Relaxed surfaces of ISbGa6O14F2 (Imm2)

Miller indices refer to the conventional cell with roughly a = 6.5 Å, b = 12.1 Å, c = 6.5 Å. A slab's termination, or an adsorbate's site, needn't be the most stable one. Unless it was free, the lattice is the bulk crystal's, which may come from another functional.

A (100) slab (8 F, 24 Ga, 4 I, 56 O and 4 Sb atoms), relaxed in r2SCAN+rVV10:
96
Lattice="6.5158 0 0 0 12.1259 0 0 0 26.6622" pbc="T T F"
O 6.5 1.405 7.213
O 0.076 4.513 7.178
O 0.076 7.612 7.178
O 6.5 10.72 7.213
O 4.341 3.032 8.309
Ga 6.299 3.091 8.318
Sb 0.07 6.063 8.323
O 4.552 6.063 8.333
Ga 6.299 9.035 8.318
O 4.341 9.094 8.309
O 2.005 0 8.44
O 4.492 0 8.396
I 6.506 0 8.387
O 2.118 6.063 8.375
F 1.928 2.954 8.528
F 1.928 9.172 8.528
Ga 3.374 4.614 8.597
Ga 3.374 7.512 8.597
Ga 3.294 1.528 8.74
Ga 3.294 10.597 8.74
O 6.442 1.426 9.681
O 6.451 4.546 9.728
O 6.451 7.58 9.728
O 6.442 10.7 9.681
O 3.251 4.591 10.519
O 3.251 7.535 10.519
O 3.292 1.522 10.582
O 3.292 10.604 10.582
Ga 0.07 4.483 11.601
Ga 0.07 7.643 11.601
O 1.334 0 11.732
Ga 0.085 1.44 11.652
O 1.18 2.964 11.697
F 5.17 2.988 11.729
O 1.368 6.063 11.681
I 3.279 6.063 11.739
O 5.151 6.063 11.706
F 5.17 9.138 11.729
O 1.18 9.162 11.697
Ga 0.085 10.686 11.652
O 5.29 0 11.772
Ga 3.048 2.972 11.84
Ga 3.048 9.154 11.84
Sb 3.317 0 11.874
O 3.242 4.605 12.958
O 3.242 7.521 12.958
O 3.245 1.531 13.118
O 3.245 10.595 13.118
O 6.503 4.532 13.544
O 6.503 7.594 13.544
O 6.499 1.458 13.704
O 6.499 10.668 13.704
Ga 6.306 3.091 14.822
Sb 0.059 6.063 14.788
Ga 6.306 9.035 14.822
I 0.021 0 14.923
F 1.912 3.075 14.933
O 2.032 6.063 14.89
O 4.592 6.063 14.93
F 1.912 9.051 14.933
O 1.893 0 14.956
O 4.626 0 14.982
O 4.438 3.099 14.965
Ga 3.343 4.623 15.011
Ga 3.343 7.503 15.011
O 4.438 9.027 14.965
Ga 3.328 1.58 15.061
Ga 3.328 10.546 15.061
O 6.509 1.472 16.143
O 0.034 4.541 16.08
O 0.034 7.585 16.08
O 6.509 10.653 16.143
O 3.193 1.517 16.934
O 3.193 10.609 16.934
O 3.184 4.637 16.981
O 3.184 7.489 16.981
Ga 0.036 4.534 17.922
Ga 0.036 7.591 17.922
Ga 0.116 1.449 18.065
F 5.186 3.109 18.134
F 5.186 9.017 18.134
Ga 0.116 10.677 18.065
O 5.263 6.063 18.223
O 1.294 0 18.329
Sb 3.328 0 18.339
O 5.376 0 18.287
Ga 3.041 2.972 18.345
O 1.234 6.063 18.267
I 3.248 6.063 18.275
Ga 3.041 9.154 18.345
O 1.083 3.031 18.353
O 1.083 9.095 18.353
O 3.242 4.657 19.449
O 3.242 7.468 19.449
O 3.334 1.549 19.484
O 3.334 10.576 19.484

A (100) slab (12 F, 36 Ga, 6 I, 84 O and 6 Sb atoms), relaxed in r2SCAN+rVV10 with the first 48 atoms held:
144
Lattice="6.5158 0 0 0 12.1259 0 0 0 33.1834" pbc="T T F"
O 6.504 1.466 13.731
O 6.509 4.534 13.661
O 6.509 7.591 13.661
O 6.504 10.659 13.731
I 0.015 0 14.961
O 1.937 0 14.961
O 4.59 0 14.961
Ga 3.315 1.556 14.961
F 1.91 3.06 14.961
O 4.421 3.079 14.961
Ga 6.31 3.096 14.961
Ga 3.338 4.611 14.961
Sb 0.046 6.063 14.961
O 2.039 6.063 14.961
O 4.569 6.063 14.961
Ga 3.338 7.515 14.961
O 4.421 9.047 14.961
Ga 6.31 9.03 14.961
F 1.91 9.066 14.961
Ga 3.315 10.57 14.961
O 6.504 1.466 16.192
O 6.504 10.659 16.192
O 6.509 4.534 16.262
O 6.509 7.591 16.262
O 3.251 1.529 16.922
O 3.251 10.597 16.922
O 3.246 4.597 16.991
O 3.246 7.529 16.991
O 1.311 0 18.222
Sb 3.304 0 18.222
O 5.297 0 18.222
Ga 0.08 1.452 18.222
O 1.163 2.984 18.222
Ga 3.052 2.967 18.222
F 5.168 3.003 18.222
Ga 0.057 4.507 18.222
O 1.333 6.063 18.222
I 3.273 6.063 18.222
O 5.195 6.063 18.222
Ga 0.057 7.619 18.222
O 1.163 9.142 18.222
F 5.168 9.123 18.222
Ga 3.052 9.159 18.222
Ga 0.08 10.674 18.222
O 3.251 1.529 19.522
O 3.246 4.597 19.453
O 3.246 7.529 19.453
O 3.251 10.597 19.522
O 6.48 1.411 7.237
O 0.058 4.518 7.241
O 0.058 7.608 7.241
O 6.48 10.715 7.237
O 4.318 3.037 8.314
O 4.318 9.089 8.314
O 1.986 0 8.438
O 4.471 0 8.393
I 6.484 0 8.403
Ga 6.277 3.093 8.372
Sb 0.045 6.063 8.395
O 2.095 6.063 8.41
O 4.528 6.063 8.362
Ga 6.277 9.033 8.372
F 1.907 2.961 8.549
F 1.907 9.165 8.549
Ga 3.35 4.616 8.608
Ga 3.35 7.51 8.608
Ga 3.272 1.529 8.718
Ga 3.272 10.597 8.718
O 6.419 1.427 9.705
O 6.419 10.699 9.705
O 6.419 4.549 9.798
O 6.419 7.576 9.798
O 3.237 4.594 10.535
O 3.237 7.532 10.535
O 3.276 1.529 10.558
O 3.276 10.597 10.558
O 1.317 0 11.723
Ga 0.066 1.443 11.691
O 1.156 2.971 11.723
Ga 0.039 4.487 11.696
O 1.348 6.063 11.718
Ga 0.039 7.639 11.696
O 1.156 9.155 11.723
Ga 0.066 10.683 11.691
Sb 3.297 0 11.83
O 5.269 0 11.786
Ga 3.024 2.978 11.812
F 5.145 2.997 11.767
I 3.253 6.063 11.759
O 5.126 6.063 11.775
Ga 3.024 9.148 11.812
F 5.145 9.129 11.767
O 3.208 4.599 12.967
O 3.208 7.526 12.967
O 3.22 1.531 13.068
O 3.22 10.595 13.068
O 6.478 4.532 20.116
O 6.478 7.594 20.116
O 6.466 1.463 20.216
O 6.466 10.662 20.216
O 1.868 0 21.408
I 6.511 0 21.424
F 1.887 3.066 21.416
Ga 6.282 3.085 21.371
Sb 0.039 6.063 21.353
O 2.011 6.063 21.397
Ga 6.282 9.041 21.371
F 1.887 9.06 21.416
O 4.606 0 21.465
Ga 3.297 1.576 21.487
O 4.414 3.092 21.46
Ga 3.324 4.62 21.492
O 4.575 6.063 21.46
Ga 3.324 7.506 21.492
O 4.414 9.034 21.46
Ga 3.297 10.55 21.487
O 6.495 1.469 22.648
O 0.018 4.534 22.626
O 0.018 7.592 22.626
O 6.495 10.657 22.648
O 3.161 1.514 23.385
O 3.161 10.612 23.385
O 3.161 4.636 23.479
O 3.161 7.49 23.479
Ga 0.014 4.534 24.465
Ga 0.014 7.592 24.465
Ga 0.092 1.447 24.576
F 5.165 3.102 24.635
F 5.165 9.023 24.635
Ga 0.092 10.679 24.576
O 5.244 6.063 24.746
O 1.27 0 24.822
Sb 3.303 0 24.789
O 5.353 0 24.774
Ga 3.019 2.97 24.811
O 1.213 6.063 24.79
I 3.226 6.063 24.781
Ga 3.019 9.156 24.811
O 1.06 3.026 24.87
O 1.06 9.1 24.87
O 3.316 1.545 25.942
O 3.222 4.652 25.946
O 3.222 7.473 25.946
O 3.316 10.581 25.942
